Relaxed structures: amorphous Lu0.6P0.4O1.9 on 4H-SiC

The learned potential PET-MAD made the insulator by melting and quenching. DFT then relaxed each cell, the stacks only partly.

A periodic stack with two interfaces, and hydrogen caps where the channel is cut (C120H24Lu19O73P13Si120), relaxed in r2SCAN:
369
Lattice="9.2284 5.328 0 -9.2284 5.328 0 0 0 44.0666" pbc="T T T"
Si -6.055 5.346 0.036
Si 4.639 2.716 0.095
Si 6.163 5.364 0.056
Si 1.556 8.02 0.338
C -0.022 7.13 0.528
C -3.078 1.812 0.625
C -0.001 1.766 0.603
C 3.084 1.806 0.6
C -4.572 4.426 0.634
C -1.472 4.436 0.593
C 1.562 4.448 0.607
C -7.646 4.47 0.641
C -3.078 7.091 0.65
C 3.101 7.118 0.587
C -1.528 9.764 0.642
C 4.629 4.467 0.693
Si -3.075 1.792 2.497
Si -0.008 1.778 2.49
Si 3.077 1.785 2.508
Si -4.6 4.432 2.508
Si -1.521 4.429 2.483
Si 1.539 4.431 2.494
Si 4.613 4.444 2.538
Si 7.688 4.441 2.518
Si -3.078 7.101 2.524
Si -0.013 7.103 2.528
Si 3.091 7.106 2.532
Si -7.68 4.45 2.555
C -1.538 0.888 3.142
C 1.538 0.888 3.142
C -6.152 3.552 3.142
C -3.076 3.552 3.142
C 0 3.552 3.142
C 3.076 3.552 3.142
C 6.152 3.552 3.142
C -4.614 6.216 3.142
C -1.538 6.216 3.142
C 1.538 6.216 3.142
C 4.614 6.216 3.142
C 0 8.88 3.142
Si -1.538 0.888 5.036
Si 1.538 0.888 5.036
Si -6.152 3.552 5.036
Si -3.076 3.552 5.036
Si 0 3.552 5.036
Si 3.076 3.552 5.036
Si 6.152 3.552 5.036
Si -4.614 6.216 5.036
Si -1.538 6.216 5.036
Si 1.538 6.216 5.036
Si 4.614 6.216 5.036
Si 0 8.88 5.036
C -3.076 1.776 5.666
C 0 1.776 5.666
C 3.076 1.776 5.666
C -7.69 4.44 5.666
C -4.614 4.44 5.666
C -1.538 4.44 5.666
C 1.538 4.44 5.666
C 4.614 4.44 5.666
C 7.69 4.44 5.666
C -3.076 7.104 5.666
C 0 7.104 5.666
C 3.076 7.104 5.666
Si -3.076 1.776 7.554
Si 0 1.776 7.554
Si 3.076 1.776 7.554
Si -7.69 4.44 7.554
Si -4.614 4.44 7.554
Si -1.538 4.44 7.554
Si 1.538 4.44 7.554
Si 4.614 4.44 7.554
Si 7.69 4.44 7.554
Si -3.076 7.104 7.554
Si 0 7.104 7.554
Si 3.076 7.104 7.554
C 0 0 8.178
C -4.614 2.664 8.178
C -1.538 2.664 8.178
C 1.538 2.664 8.178
C 4.614 2.664 8.178
C -6.152 5.328 8.178
C -3.076 5.328 8.178
C 0 5.328 8.178
C 3.076 5.328 8.178
C 6.152 5.328 8.178
C -1.538 7.992 8.178
C 1.538 7.992 8.178
Si 0 0 10.071
Si -4.614 2.664 10.071
Si -1.538 2.664 10.071
Si 1.538 2.664 10.071
Si 4.614 2.664 10.071
Si -6.152 5.328 10.071
Si -3.076 5.328 10.071
Si 0 5.328 10.071
Si 3.076 5.328 10.071
Si 6.152 5.328 10.071
Si -1.538 7.992 10.071
Si 1.538 7.992 10.071
C -3.076 1.776 10.702
C 0 1.776 10.702
C 3.076 1.776 10.702
C -7.69 4.44 10.702
C -4.614 4.44 10.702
C -1.538 4.44 10.702
C 1.538 4.44 10.702
C 4.614 4.44 10.702
C 7.69 4.44 10.702
C -3.076 7.104 10.702
C 0 7.104 10.702
C 3.076 7.104 10.702
H -3.076 1.776 11.772
H 0 1.776 11.772
H 3.076 1.776 11.772
H -7.69 4.44 11.772
H -4.614 4.44 11.772
H -1.538 4.44 11.772
H 1.538 4.44 11.772
H 4.614 4.44 11.772
H 7.69 4.44 11.772
H -3.076 7.104 11.772
H 0 7.104 11.772
H 3.076 7.104 11.772
H -3.076 1.776 15.632
H 0 1.776 15.632
H 3.076 1.776 15.632
H -7.69 4.44 15.632
H -4.614 4.44 15.632
H -1.538 4.44 15.632
H 1.538 4.44 15.632
H 4.614 4.44 15.632
H 7.69 4.44 15.632
H -3.076 7.104 15.632
H 0 7.104 15.632
H 3.076 7.104 15.632
C -3.076 1.776 16.702
C 0 1.776 16.702
C 3.076 1.776 16.702
C -7.69 4.44 16.702
C -4.614 4.44 16.702
C -1.538 4.44 16.702
C 1.538 4.44 16.702
C 4.614 4.44 16.702
C 7.69 4.44 16.702
C -3.076 7.104 16.702
C 0 7.104 16.702
C 3.076 7.104 16.702
Si 0 0 17.333
Si -4.614 2.664 17.333
Si -1.538 2.664 17.333
Si 1.538 2.664 17.333
Si 4.614 2.664 17.333
Si -6.152 5.328 17.333
Si -3.076 5.328 17.333
Si 0 5.328 17.333
Si 3.076 5.328 17.333
Si 6.152 5.328 17.333
Si -1.538 7.992 17.333
Si 1.538 7.992 17.333
C 0 0 19.227
C -4.614 2.664 19.227
C -1.538 2.664 19.227
C 1.538 2.664 19.227
C 4.614 2.664 19.227
C -6.152 5.328 19.227
C -3.076 5.328 19.227
C 0 5.328 19.227
C 3.076 5.328 19.227
C 6.152 5.328 19.227
C -1.538 7.992 19.227
C 1.538 7.992 19.227
Si -3.076 1.776 19.85
Si 0 1.776 19.85
Si 3.076 1.776 19.85
Si -7.69 4.44 19.85
Si -4.614 4.44 19.85
Si -1.538 4.44 19.85
Si 1.538 4.44 19.85
Si 4.614 4.44 19.85
Si 7.69 4.44 19.85
Si -3.076 7.104 19.85
Si 0 7.104 19.85
Si 3.076 7.104 19.85
C -3.076 1.776 21.738
C 0 1.776 21.738
C 3.076 1.776 21.738
C -7.69 4.44 21.738
C -4.614 4.44 21.738
C -1.538 4.44 21.738
C 1.538 4.44 21.738
C 4.614 4.44 21.738
C 7.69 4.44 21.738
C -3.076 7.104 21.738
C 0 7.104 21.738
C 3.076 7.104 21.738
Si -1.538 0.888 22.369
Si 1.538 0.888 22.369
Si -6.152 3.552 22.369
Si -3.076 3.552 22.369
Si 0 3.552 22.369
Si 3.076 3.552 22.369
Si 6.152 3.552 22.369
Si -4.614 6.216 22.369
Si -1.538 6.216 22.369
Si 1.538 6.216 22.369
Si 4.614 6.216 22.369
Si 0 8.88 22.369
C -1.538 0.888 24.262
C 1.538 0.888 24.262
C -6.152 3.552 24.262
C -3.076 3.552 24.262
C 0 3.552 24.262
C 3.076 3.552 24.262
C 6.152 3.552 24.262
C -4.614 6.216 24.262
C -1.538 6.216 24.262
C 1.538 6.216 24.262
C 4.614 6.216 24.262
C 0 8.88 24.262
Si -3.079 1.779 24.91
Si -0.008 1.77 24.884
Si -7.689 4.443 24.857
Si -4.614 4.438 24.906
Si -1.544 4.43 24.924
Si 1.535 4.434 24.868
Si 4.599 4.436 24.922
Si 7.683 4.44 24.872
Si -6.137 7.098 24.888
Si -3.078 7.105 24.925
Si -0.006 7.103 24.865
Si 3.07 7.095 24.909
C 1.503 4.407 26.725
C 7.664 4.436 26.743
C -0.019 7.098 26.736
C 1.52 9.77 26.71
C -0.023 1.752 26.776
C -4.631 4.424 26.77
C 4.56 4.423 26.843
C -6.122 7.081 26.751
C 3.031 7.071 26.845
C 6.123 7.095 26.791
C -1.548 4.418 26.853
C -3.075 7.109 26.863
Si 1.56 2.615 27.321
Si 0.002 5.324 27.343
Si 1.501 8.018 27.314
Si -0.018 10.632 27.288
Si -6.173 5.311 27.418
Si 2.982 5.265 27.444
Si 6.12 5.312 27.432
Si -1.525 8.01 27.37
Si 4.581 7.989 27.428
Si -1.567 2.615 27.478
Si -3.107 5.303 27.494
Si -4.635 7.975 27.475
O 1.658 2.526 28.903
O -6.262 5.235 29.005
O 6.138 5.271 29.017
O 0.204 5.506 28.986
O -1.206 8.219 29.039
O 1.274 8.239 28.976
O 0.002 10.437 29.029
O -1.531 2.409 29.117
O 4.595 2.666 29.141
O 2.658 5.085 29.109
O -3.191 5.286 29.086
O 4.526 7.987 29.056
P 0.045 8.945 29.611
P 1.36 5.224 30.024
Lu 0.284 2.017 30.234
Lu -4.736 4.572 30.319
Lu 5.817 6.849 30.35
P -4.577 7.992 30.701
O 0.761 4.071 30.854
O 1.669 6.387 30.913
O 0.147 9.001 31.095
O -3.259 8.517 31.214
O 3.406 3.281 31.335
O -3.305 3.401 31.326
O -4.699 6.528 31.264
O 0.907 1.11 32.009
O 4.681 5.918 32.014
O -1.098 6.396 31.954
Lu -1.78 4.465 32.208
O 7.091 6.342 32.255
Lu 2.804 1.681 32.715
Lu 0.697 7.138 32.67
O -5.918 4.685 32.771
P 5.778 5.888 33.04
Lu 8.751 5.163 33.127
Lu -2.486 7.547 33.052
O -3.036 5.433 33.523
O 6.23 4.499 33.634
O -0.648 8.472 33.613
O -0.591 3.83 33.837
O 1.707 3.05 34.138
P -6.458 4.268 34.116
O 2.147 8.177 34.133
O 1.25 5.588 34.242
O 5.469 6.69 34.317
P 0.724 4.188 34.502
O -7.535 5.33 34.493
O -4.963 7.011 34.526
O -0.98 0.663 35.012
O -5.458 4.111 35.306
Lu -3.538 5.256 35.467
O -1.765 6.696 35.495
Lu 0.762 1.614 35.724
O 4.563 3.868 35.72
Lu 6.35 5.271 35.751
P 4.078 2.451 35.883
O 0.453 3.953 36.052
Lu 2.652 7.51 36.185
O 2.715 2.214 36.497
O 0.454 7.289 36.541
P -1.091 7.471 36.618
O -4.165 6.957 36.814
O -1.734 8.848 36.855
O -2.931 3.768 37.112
O 4.833 6.292 37.226
O -0.128 1.134 37.578
O 2.525 5.705 37.573
Lu 0.333 5.186 37.831
O 2.238 8.959 37.784
O -1.37 6.713 37.983
P 3.96 5.452 38.184
O 4.407 4.019 38.352
P -2.823 4.04 38.597
Lu -3.32 7.68 38.632
P -0.334 0.825 39.013
O -1.313 4.098 39.011
O -3.563 5.34 38.955
P 1.848 9.274 39.198
O 0.431 10.075 39.334
O 7.475 6.014 39.457
O -3.459 3.062 39.647
O 3.935 6.086 39.633
O 1.096 4.793 39.749
O 0.414 1.843 39.906
O -6.403 4.924 39.876
O 1.605 8.066 40.079
O 6.118 3.903 40.469
O -3.576 6.922 40.697
Lu 2.06 6.138 40.914
Lu 5.835 6.434 40.858
Lu -0.253 3.697 41.028
Lu -4.358 4.694 41.036
Lu -7.647 6.082 41.377
P -3.243 8.163 41.533
O -1.569 2.6 42.342
O -4.572 2.711 42.287
O 0.231 5.39 42.343
O 1.421 2.646 42.377
O -1.928 8.011 42.387
O 4.774 2.906 42.509
O -2.957 5.186 42.471
O -5.965 5.37 42.47
O 3.2 5.4 42.454
O 6.188 5.365 42.546
O 0.157 10.482 42.467
Si -4.574 2.686 43.94
Si -1.543 2.645 43.975
Si 1.519 2.68 44.026
Si 0.056 5.325 43.976
Si 3.115 5.315 44.046
Si -3.019 5.296 44.061
Si -1.616 8.025 44.056
Si -0.004 10.639 44.061

A periodic stack with two interfaces, and hydrogen caps where the channel is cut (C120H24Lu19O73P13Si120), relaxed in r2SCAN:
369
Lattice="9.2284 5.328 0 -9.2284 5.328 0 0 0 43.8395" pbc="T T T"
Si -4.577 2.692 0
Si 3.085 5.328 0.005
Si -1.552 2.686 0.126
Si -3.085 5.321 0.089
C -0.014 1.775 0.61
C 3.052 1.786 0.617
C 1.525 4.439 0.613
C 4.616 4.427 0.646
C -3.101 7.1 0.607
C -0.013 7.095 0.61
C 3.09 7.131 0.563
C -1.541 9.754 0.624
C 1.524 9.766 0.589
C -4.618 4.434 0.668
C -1.53 4.457 0.684
C 6.147 7.096 0.651
Si 0.002 1.777 2.509
Si 3.072 1.786 2.493
Si -4.618 4.439 2.527
Si 1.535 4.441 2.493
Si 4.614 4.437 2.505
Si -1.531 4.452 2.538
Si -3.082 7.107 2.502
Si -0.001 7.105 2.489
Si 3.08 7.117 2.48
Si 6.147 7.101 2.525
Si -1.537 9.765 2.501
Si 1.534 9.768 2.483
C -1.538 0.888 3.142
C 1.538 0.888 3.142
C -6.152 3.552 3.142
C -3.076 3.552 3.142
C 0 3.552 3.142
C 3.076 3.552 3.142
C 6.152 3.552 3.142
C -4.614 6.216 3.142
C -1.538 6.216 3.142
C 1.538 6.216 3.142
C 4.614 6.216 3.142
C 0 8.88 3.142
Si -1.538 0.888 5.036
Si 1.538 0.888 5.036
Si -6.152 3.552 5.036
Si -3.076 3.552 5.036
Si 0 3.552 5.036
Si 3.076 3.552 5.036
Si 6.152 3.552 5.036
Si -4.614 6.216 5.036
Si -1.538 6.216 5.036
Si 1.538 6.216 5.036
Si 4.614 6.216 5.036
Si 0 8.88 5.036
C -3.076 1.776 5.666
C 0 1.776 5.666
C 3.076 1.776 5.666
C -7.69 4.44 5.666
C -4.614 4.44 5.666
C -1.538 4.44 5.666
C 1.538 4.44 5.666
C 4.614 4.44 5.666
C 7.69 4.44 5.666
C -3.076 7.104 5.666
C 0 7.104 5.666
C 3.076 7.104 5.666
Si -3.076 1.776 7.554
Si 0 1.776 7.554
Si 3.076 1.776 7.554
Si -7.69 4.44 7.554
Si -4.614 4.44 7.554
Si -1.538 4.44 7.554
Si 1.538 4.44 7.554
Si 4.614 4.44 7.554
Si 7.69 4.44 7.554
Si -3.076 7.104 7.554
Si 0 7.104 7.554
Si 3.076 7.104 7.554
C 0 0 8.178
C -4.614 2.664 8.178
C -1.538 2.664 8.178
C 1.538 2.664 8.178
C 4.614 2.664 8.178
C -6.152 5.328 8.178
C -3.076 5.328 8.178
C 0 5.328 8.178
C 3.076 5.328 8.178
C 6.152 5.328 8.178
C -1.538 7.992 8.178
C 1.538 7.992 8.178
Si 0 0 10.071
Si -4.614 2.664 10.071
Si -1.538 2.664 10.071
Si 1.538 2.664 10.071
Si 4.614 2.664 10.071
Si -6.152 5.328 10.071
Si -3.076 5.328 10.071
Si 0 5.328 10.071
Si 3.076 5.328 10.071
Si 6.152 5.328 10.071
Si -1.538 7.992 10.071
Si 1.538 7.992 10.071
C -3.076 1.776 10.702
C 0 1.776 10.702
C 3.076 1.776 10.702
C -7.69 4.44 10.702
C -4.614 4.44 10.702
C -1.538 4.44 10.702
C 1.538 4.44 10.702
C 4.614 4.44 10.702
C 7.69 4.44 10.702
C -3.076 7.104 10.702
C 0 7.104 10.702
C 3.076 7.104 10.702
H -3.076 1.776 11.772
H 0 1.776 11.772
H 3.076 1.776 11.772
H -7.69 4.44 11.772
H -4.614 4.44 11.772
H -1.538 4.44 11.772
H 1.538 4.44 11.772
H 4.614 4.44 11.772
H 7.69 4.44 11.772
H -3.076 7.104 11.772
H 0 7.104 11.772
H 3.076 7.104 11.772
H -3.076 1.776 15.632
H 0 1.776 15.632
H 3.076 1.776 15.632
H -7.69 4.44 15.632
H -4.614 4.44 15.632
H -1.538 4.44 15.632
H 1.538 4.44 15.632
H 4.614 4.44 15.632
H 7.69 4.44 15.632
H -3.076 7.104 15.632
H 0 7.104 15.632
H 3.076 7.104 15.632
C -3.076 1.776 16.702
C 0 1.776 16.702
C 3.076 1.776 16.702
C -7.69 4.44 16.702
C -4.614 4.44 16.702
C -1.538 4.44 16.702
C 1.538 4.44 16.702
C 4.614 4.44 16.702
C 7.69 4.44 16.702
C -3.076 7.104 16.702
C 0 7.104 16.702
C 3.076 7.104 16.702
Si 0 0 17.333
Si -4.614 2.664 17.333
Si -1.538 2.664 17.333
Si 1.538 2.664 17.333
Si 4.614 2.664 17.333
Si -6.152 5.328 17.333
Si -3.076 5.328 17.333
Si 0 5.328 17.333
Si 3.076 5.328 17.333
Si 6.152 5.328 17.333
Si -1.538 7.992 17.333
Si 1.538 7.992 17.333
C 0 0 19.227
C -4.614 2.664 19.227
C -1.538 2.664 19.227
C 1.538 2.664 19.227
C 4.614 2.664 19.227
C -6.152 5.328 19.227
C -3.076 5.328 19.227
C 0 5.328 19.227
C 3.076 5.328 19.227
C 6.152 5.328 19.227
C -1.538 7.992 19.227
C 1.538 7.992 19.227
Si -3.076 1.776 19.85
Si 0 1.776 19.85
Si 3.076 1.776 19.85
Si -7.69 4.44 19.85
Si -4.614 4.44 19.85
Si -1.538 4.44 19.85
Si 1.538 4.44 19.85
Si 4.614 4.44 19.85
Si 7.69 4.44 19.85
Si -3.076 7.104 19.85
Si 0 7.104 19.85
Si 3.076 7.104 19.85
C -3.076 1.776 21.738
C 0 1.776 21.738
C 3.076 1.776 21.738
C -7.69 4.44 21.738
C -4.614 4.44 21.738
C -1.538 4.44 21.738
C 1.538 4.44 21.738
C 4.614 4.44 21.738
C 7.69 4.44 21.738
C -3.076 7.104 21.738
C 0 7.104 21.738
C 3.076 7.104 21.738
Si -1.538 0.888 22.368
Si 1.538 0.888 22.368
Si -6.152 3.552 22.368
Si -3.076 3.552 22.368
Si 0 3.552 22.368
Si 3.076 3.552 22.368
Si 6.152 3.552 22.368
Si -4.614 6.216 22.368
Si -1.538 6.216 22.368
Si 1.538 6.216 22.368
Si 4.614 6.216 22.368
Si 0 8.88 22.368
C -1.538 0.888 24.262
C 1.538 0.888 24.262
C -6.152 3.552 24.262
C -3.076 3.552 24.262
C 0 3.552 24.262
C 3.076 3.552 24.262
C 6.152 3.552 24.262
C -4.614 6.216 24.262
C -1.538 6.216 24.262
C 1.538 6.216 24.262
C 4.614 6.216 24.262
C 0 8.88 24.262
Si 0.004 1.785 24.916
Si -7.692 4.44 24.919
Si -4.625 4.449 24.888
Si -1.535 4.442 24.867
Si 1.542 4.443 24.903
Si 4.614 4.437 24.899
Si -6.15 7.103 24.912
Si -3.067 7.104 24.892
Si 0.002 7.111 24.913
Si 3.073 7.114 24.915
Si 6.154 7.101 24.881
Si -1.536 9.764 24.91
C -1.536 4.429 26.717
C 0.01 1.8 26.822
C -4.635 4.449 26.767
C 1.557 4.449 26.78
C 4.618 4.42 26.776
C -6.134 7.088 26.784
C -3.041 7.082 26.771
C 0.011 7.093 26.785
C 3.083 7.119 26.838
C 6.156 7.091 26.751
C -1.538 9.746 26.78
C 1.532 9.756 26.794
Si -1.546 2.676 27.35
Si -3.066 5.314 27.316
Si -0.011 0.014 27.438
Si -4.589 2.682 27.354
Si -0.003 5.32 27.41
Si 3.095 5.33 27.377
Si 6.162 5.322 27.432
Si -4.574 7.965 27.416
Si 1.583 2.694 27.476
Si -6.189 5.332 27.487
Si -1.506 7.978 27.474
Si 1.506 8.003 27.52
O -0.044 0.025 29.02
O -1.827 2.832 29.014
O -4.336 2.866 29.022
O -3.054 5.042 28.992
O -0.112 5.237 28.988
O 6.125 5.296 29.025
O 3.192 5.451 29.026
O -4.412 7.852 29.017
O 1.777 2.755 29.057
O -6.261 5.348 29.121
O -1.521 7.902 29.103
O 1.408 8.024 29.133
P -3.068 3.582 29.581
Lu 3.19 1.848 30.283
Lu 6.388 3.792 30.409
P 3.198 5.18 30.525
Lu 0.963 9.658 30.462
Lu -0.624 6.316 30.642
O 3.945 3.921 30.93
O -3.061 3.675 31.052
O 1.817 5.249 31.083
O 4.064 6.388 31.142
O 1.426 1.043 31.41
O -2.694 6.976 31.403
O -0.948 9.526 31.48
O 0.599 7.258 32.167
O -0.635 4.87 32.282
O 5.909 5.188 32.327
O -4.968 6.35 32.281
O -0.829 1.875 32.353
P 0.695 1.724 32.598
P 4.762 6.172 32.573
P -3.512 6.793 32.717
O 1.958 9.156 32.833
O 1.465 2.978 32.963
Lu -2.12 3.604 33.021
O 5.256 7.493 33.1
Lu 1.235 5.118 33.191
Lu 7.897 5.079 33.316
P 0.958 8.122 33.384
O 3.66 5.634 33.501
O -2.896 5.656 33.622
O 0.746 0.694 33.74
Lu -6.152 5.392 33.987
O -0.275 8.698 34.071
O 1.629 7.136 34.368
O -1.088 3.104 34.944
O 6.469 4.264 35.116
O -5.215 3.799 35.153
O -4.815 6.573 35.342
Lu 3.649 7.088 35.302
Lu -2.838 7.396 35.349
O 0.798 4.704 35.456
O 5.724 6.602 35.668
O -7.238 5.293 35.853
P -0.04 3.486 35.953
O 1.052 2.314 36.101
P 5.78 5.184 36.21
O 4.302 4.733 36.422
O -1.071 7.388 36.632
Lu -5.05 5.075 36.838
P 1.401 0.938 36.855
O 2.372 6.816 37.219
O -0.505 3.878 37.339
Lu 0.25 5.974 37.427
O -3.589 7.847 37.447
O 0.172 0.362 37.482
O 6.605 5.074 37.474
O -6.629 6.643 37.745
O -3.088 5.485 37.871
Lu -0.937 9.197 37.881
Lu 3.664 3.303 38
O -6.188 3.783 38.034
P 2.356 7.844 38.427
P -3.248 6.817 38.573
O 0.815 8.024 38.667
O -2.041 7.395 39.354
O 4.558 4.394 39.537
O -4.501 6.883 39.473
O 2.073 3.305 39.611
O 0.528 5.514 39.553
O 2.981 7.246 39.652
O -0.927 9.68 40.085
O -0.651 1.536 40.225
O -2.597 3.733 40.206
O -7.844 5.422 40.198
Lu 2.805 5.261 40.313
Lu 0.023 3.569 40.547
P -0.052 0.217 40.634
Lu -6.308 6.862 40.843
Lu -0.068 7.207 40.846
Lu 6.052 3.723 40.918
P -2.951 3.637 41.631
O 1.432 2.639 42.147
O 4.565 2.661 42.148
O -0.06 5.296 42.139
O 1.377 7.915 42.147
O -4.206 2.867 42.164
O 6.156 5.297 42.222
O -6.015 5.364 42.245
O 9.106 5.359 42.194
O -1.644 7.919 42.184
O -1.696 2.905 42.304
O -3.036 5.07 42.268
O 3.119 5.286 42.267
Si 1.514 7.995 43.742
Si 1.521 2.676 43.782
Si 4.579 2.671 43.784
Si -6.144 5.335 43.82
Si -0.003 5.332 43.781
Si 6.143 5.325 43.819
Si 9.207 5.327 43.826
Si -1.555 7.981 43.811
